Relaxed structures: P42/mnm SnO2(101) on R3m KBrO3(11-20)

3 cells of SnO2(101) on 3 of KBrO3(11-20), with [11-1] along [2-201]; the film is strained by +4.6% and −4.5% in the plane and +0.3% along its normal. The learned potential PET-MAD placed the film on the substrate, for up to three pairs of terminations. DFT then relaxed up to 6 Å on each side of the interface, with the rest of the substrate held and the rest of the film rigid, and the same atoms of each slab alone.

The interface (21 Br, 21 K, 147 O and 42 Sn atoms), relaxed in r2SCAN+rVV10:
231
Lattice="-3.7367 6.2914 0 -9.2344 -6.2914 0 0 0 53.76" pbc="T T F"
O -10.828 -1.426 7.393
O -6.504 -1.426 7.393
O -2.18 -1.426 7.393
Br -11.013 -2.824 8.272
Br -6.689 -2.824 8.272
Br -6.102 3.468 8.272
O -9.496 -3.494 8.394
O -5.172 -3.494 8.394
O -4.585 2.798 8.394
K -8.721 -0.009 8.573
K -4.397 -0.009 8.573
K -0.074 -0.009 8.573
O -11.328 -2.247 9.803
O -7.005 -2.247 9.803
O -6.418 4.045 9.803
O -10.978 1.011 10.108
O -6.654 1.011 10.108
O -2.33 1.011 10.108
K -9.055 -3.283 11.375
O -9.217 -0.412 11.418
O -4.893 -0.412 11.418
Br -10.838 -0.02 11.413
Br -6.514 -0.02 11.413
Br -2.191 -0.02 11.413
K -8.468 3.009 11.375
K -4.144 3.009 11.375
O -4.306 5.88 11.418
O -11.008 0.98 12.736
O -6.684 0.98 12.736
O -2.36 0.98 12.736
O -11.301 -2.165 13.057
O -6.977 -2.165 13.057
O -6.391 4.126 13.057
O -9.505 -3.568 14.372
Br -6.811 -3.187 14.372
K -8.76 -0.144 14.372
K -4.436 -0.144 14.372
O -8.918 2.724 14.372
O -4.594 2.724 14.372
Br -6.224 3.104 14.372
Br -1.901 3.104 14.372
K -3.849 6.147 14.372
O -11.301 -2.165 15.688
O -6.977 -2.165 15.688
O -6.391 4.126 15.688
O -11.008 0.98 16.008
O -6.684 0.98 16.008
O -2.36 0.98 16.008
K -9.053 -3.29 17.324
O -9.211 -0.422 17.324
O -4.888 -0.422 17.324
Br -10.841 -0.041 17.324
Br -6.518 -0.041 17.324
Br -2.194 -0.041 17.324
K -8.466 3.002 17.324
K -4.143 3.002 17.324
O -4.301 5.87 17.324
O -11.008 0.98 18.64
O -6.684 0.98 18.64
O -2.36 0.98 18.64
O -11.301 -2.165 18.96
O -6.977 -2.165 18.96
O -6.391 4.126 18.96
O -9.505 -3.568 20.276
Br -6.811 -3.187 20.276
K -8.76 -0.144 20.276
K -4.436 -0.144 20.276
O -8.918 2.724 20.276
O -4.594 2.724 20.276
Br -6.224 3.104 20.276
Br -1.901 3.104 20.276
K -3.849 6.147 20.276
O -11.301 -2.165 21.591
O -6.977 -2.165 21.591
O -6.391 4.126 21.591
O -11.008 0.98 21.912
O -6.684 0.98 21.912
O -2.36 0.98 21.912
O -4.874 -0.516 23.088
K -9.034 -3.166 23.194
Br -6.446 -0.007 23.238
K -8.376 3.004 23.192
Br -10.866 0.041 23.278
Br -2.235 0.082 23.308
K -4.17 3.1 23.25
O -9.229 -0.259 23.351
O -0.619 -0.324 23.37
O -6.391 1.045 24.52
O -11.202 1.134 24.482
O -2.411 1.235 24.504
O -2.911 -1.853 25.111
O -6.856 -2.436 25.255
O -10.727 -1.961 25.25
O -8.74 2.046 25.647
O -4.493 3.274 25.956
K -9.474 -5.508 26.149
Br -6.343 -3.602 26.325
K -8.449 -0.452 26.251
K -4.584 0.009 26.361
Br -5.939 3.868 26.499
Br -11.152 -2.465 26.775
O -1.845 -0.902 27.262
O -9.546 -2.609 27.408
O -5.56 -2.659 27.489
O -11.672 -1.011 27.466
O -6.915 -0.499 28.507
O -8.767 -4.955 28.58
O -9.58 0.727 28.578
O -2.273 2.666 28.714
O -5.241 3.258 28.7
O -4.041 -1.098 28.791
Sn -11.317 -0.011 29.411
Sn -9.572 -3.366 29.47
Sn -5.787 -1.921 29.452
Sn -2.158 -1.238 29.475
Sn -7.846 0.897 29.568
Sn -3.981 2.058 29.639
O -7.535 -2.897 30.185
O -10.138 -1.531 30.234
O -8.265 2.769 30.209
O -3.886 5.375 30.202
O -2.666 0.594 30.328
O -5.728 1.204 30.33
O -10.837 0.736 31.281
O -9.68 -4.091 31.368
O -5.339 -1.377 31.373
O -7.912 0.101 31.402
O -3.427 2.839 31.397
O -6.037 4.289 31.373
Sn -7.726 -3.801 32.095
Sn -9.67 -0.722 32.133
Sn -7.81 3.501 32.121
Sn -4.097 4.588 32.125
Sn -5.931 0.377 32.168
Sn -2.214 1.389 32.162
O -5.815 -3.591 32.923
O -11.403 -1.468 32.938
O -3.985 0.619 32.947
O -8.408 -2.103 32.963
O -0.992 -0.002 32.979
O -6.597 2.096 32.98
O -8.007 -4.649 33.998
O -3.604 -1.971 33.975
O -6.174 -0.455 33.998
O -9.173 0.126 33.975
O -1.771 2.223 33.975
O -4.342 3.74 33.998
Sn -7.921 -1.291 34.797
Sn -4.221 -0.243 34.797
Sn -0.519 0.806 34.797
Sn -9.791 1.854 34.797
Sn -6.089 2.903 34.797
Sn -2.389 3.951 34.797
O -6.667 -2.705 35.617
O -9.669 -2.126 35.595
O -12.236 -0.608 35.617
O -2.267 -0.028 35.595
O -4.834 1.489 35.617
O -7.836 2.069 35.595
O -9.264 -4.724 36.64
O -7.432 -0.53 36.64
O -5.599 3.665 36.64
O -4.433 -1.11 36.664
O -10.002 0.987 36.664
O -2.601 3.084 36.664
Sn -9.882 -2.996 37.462
Sn -6.18 -1.947 37.463
Sn -2.48 -0.898 37.462
Sn -11.749 0.15 37.463
Sn -8.05 1.199 37.462
Sn -4.348 2.248 37.463
O -7.928 -2.781 38.261
O -10.495 -1.264 38.283
O -3.093 0.833 38.283
O -6.095 1.413 38.261
O -8.662 2.93 38.283
O -4.263 5.607 38.261
O -10.094 -3.863 39.33
O -2.692 -1.766 39.33
O -5.691 -1.185 39.306
O -8.261 0.331 39.33
O -11.26 0.912 39.306
O -3.858 3.009 39.306
Sn -8.141 -3.651 40.128
Sn -4.439 -2.602 40.129
Sn -10.008 -0.505 40.129
Sn -6.308 0.543 40.128
Sn -2.606 1.592 40.129
Sn -4.476 4.737 40.128
O -6.187 -3.437 40.927
O -8.753 -1.919 40.948
O -11.756 -1.34 40.927
O -1.352 0.178 40.948
O -4.354 0.757 40.927
O -6.921 2.275 40.948
O -3.942 -1.79 41.944
O -9.511 0.307 41.944
O -2.109 2.404 41.944
O -8.367 -4.515 41.982
O -6.535 -0.321 41.982
O -4.702 3.873 41.982
Sn -6.451 -4.293 42.799
Sn -8.28 -1.074 42.79
Sn -4.618 -0.098 42.799
Sn -0.878 1.023 42.79
Sn -6.448 3.12 42.79
Sn -2.786 4.096 42.799
O -10.052 -1.898 43.512
O -2.65 0.199 43.512
O -8.22 2.296 43.512
O -7.079 -2.531 43.553
O -12.648 -0.433 43.553
O -5.246 1.664 43.553
O -9.65 -4.508 44.697
O -4.814 -0.933 44.69
O -7.817 -0.313 44.697
O -10.383 1.164 44.69
O -2.981 3.261 44.69
O -5.985 3.881 44.697
Sn -10.101 -2.6 45.406
Sn -6.588 -1.914 45.424
Sn -2.699 -0.502 45.406
Sn -12.157 0.183 45.424
Sn -8.268 1.595 45.406
Sn -4.755 2.28 45.424
O -8.299 -2.594 46.262
O -0.897 -0.497 46.262
O -6.466 1.6 46.262
O -5.349 -3.151 46.357
O -10.918 -1.054 46.357
O -3.516 1.043 46.357

The strained slab of P42/mnm SnO2(101) alone (84 O and 42 Sn atoms), relaxed in r2SCAN+rVV10:
126
Lattice="-3.7367 6.2914 0 -9.2344 -6.2914 0 0 0 32" pbc="T T F"
O -8.831 -4.936 7.117
O -6.998 -0.741 7.117
O -5.166 3.453 7.117
O -4.053 -1.311 7.209
O -9.623 0.786 7.209
O -2.221 2.883 7.21
Sn -5.764 -1.985 8.043
Sn -11.333 0.112 8.043
Sn -3.932 2.209 8.043
Sn -9.652 -3.391 8.061
Sn -2.25 -1.293 8.061
Sn -7.82 0.803 8.061
O -7.538 -2.966 8.772
O -10.105 -1.487 8.768
O -2.703 0.611 8.768
O -5.706 1.228 8.772
O -8.272 2.708 8.768
O -3.873 5.422 8.772
O -9.709 -4.098 9.946
O -5.279 -1.364 9.907
O -7.876 0.096 9.946
O -10.848 0.733 9.907
O -3.447 2.83 9.906
O -6.044 4.29 9.946
Sn -7.739 -3.798 10.666
Sn -9.645 -0.724 10.678
Sn -5.906 0.396 10.667
Sn -2.244 1.373 10.678
Sn -7.813 3.47 10.678
Sn -4.074 4.59 10.666
O -5.818 -3.577 11.477
O -8.411 -2.106 11.516
O -11.387 -1.48 11.477
O -1.009 -0.009 11.516
O -3.986 0.617 11.477
O -6.578 2.088 11.516
O -8.002 -4.652 12.536
O -3.599 -1.974 12.513
O -6.17 -0.457 12.536
O -9.168 0.123 12.513
O -1.767 2.22 12.513
O -4.337 3.737 12.536
Sn -7.917 -1.294 13.336
Sn -4.217 -0.246 13.335
Sn -0.515 0.803 13.336
Sn -9.786 1.852 13.335
Sn -6.084 2.9 13.336
Sn -2.384 3.949 13.335
O -9.665 -2.128 14.133
O -2.263 -0.031 14.133
O -7.832 2.066 14.133
O -6.662 -2.708 14.155
O -12.231 -0.611 14.155
O -4.83 1.486 14.155
O -9.26 -4.727 15.179
O -4.429 -1.113 15.202
O -7.427 -0.532 15.179
O -9.998 0.984 15.202
O -2.596 3.081 15.202
O -5.595 3.662 15.179
Sn -9.878 -2.998 16.001
Sn -6.176 -1.95 16.001
Sn -2.476 -0.901 16.001
Sn -11.745 0.148 16.001
Sn -8.045 1.196 16.001
Sn -4.343 2.245 16.001
O -7.923 -2.784 16.799
O -10.49 -1.267 16.821
O -3.088 0.831 16.821
O -6.091 1.41 16.799
O -8.658 2.928 16.821
O -4.258 5.605 16.799
O -5.686 -1.188 17.845
O -11.255 0.909 17.845
O -3.853 3.006 17.845
O -10.089 -3.866 17.868
O -2.688 -1.769 17.868
O -8.257 0.328 17.868
Sn -8.136 -3.654 18.666
Sn -4.434 -2.605 18.667
Sn -10.004 -0.508 18.667
Sn -6.304 0.54 18.666
Sn -2.602 1.589 18.667
Sn -4.471 4.734 18.666
O -6.182 -3.439 19.465
O -8.749 -1.922 19.487
O -11.751 -1.342 19.465
O -1.347 0.175 19.487
O -4.35 0.755 19.465
O -6.916 2.272 19.487
O -8.363 -4.518 20.52
O -3.937 -1.793 20.482
O -6.53 -0.324 20.52
O -9.507 0.304 20.482
O -2.105 2.401 20.482
O -4.698 3.871 20.52
Sn -6.447 -4.295 21.337
Sn -8.276 -1.077 21.328
Sn -4.614 -0.101 21.337
Sn -0.874 1.02 21.328
Sn -6.443 3.118 21.328
Sn -2.781 4.093 21.337
O -10.048 -1.901 22.05
O -2.646 0.196 22.05
O -8.215 2.293 22.05
O -7.074 -2.533 22.091
O -12.644 -0.436 22.091
O -5.242 1.661 22.091
O -9.645 -4.51 23.235
O -4.809 -0.936 23.228
O -7.813 -0.316 23.235
O -10.378 1.161 23.228
O -2.977 3.259 23.228
O -5.98 3.878 23.235
Sn -10.097 -2.602 23.944
Sn -2.695 -0.505 23.944
Sn -8.264 1.592 23.944
Sn -6.583 -1.917 23.962
Sn -12.153 0.181 23.962
Sn -4.751 2.278 23.962
O -8.294 -2.597 24.8
O -0.892 -0.5 24.8
O -6.462 1.598 24.8
O -5.344 -3.154 24.895
O -10.913 -1.057 24.895
O -3.512 1.04 24.895
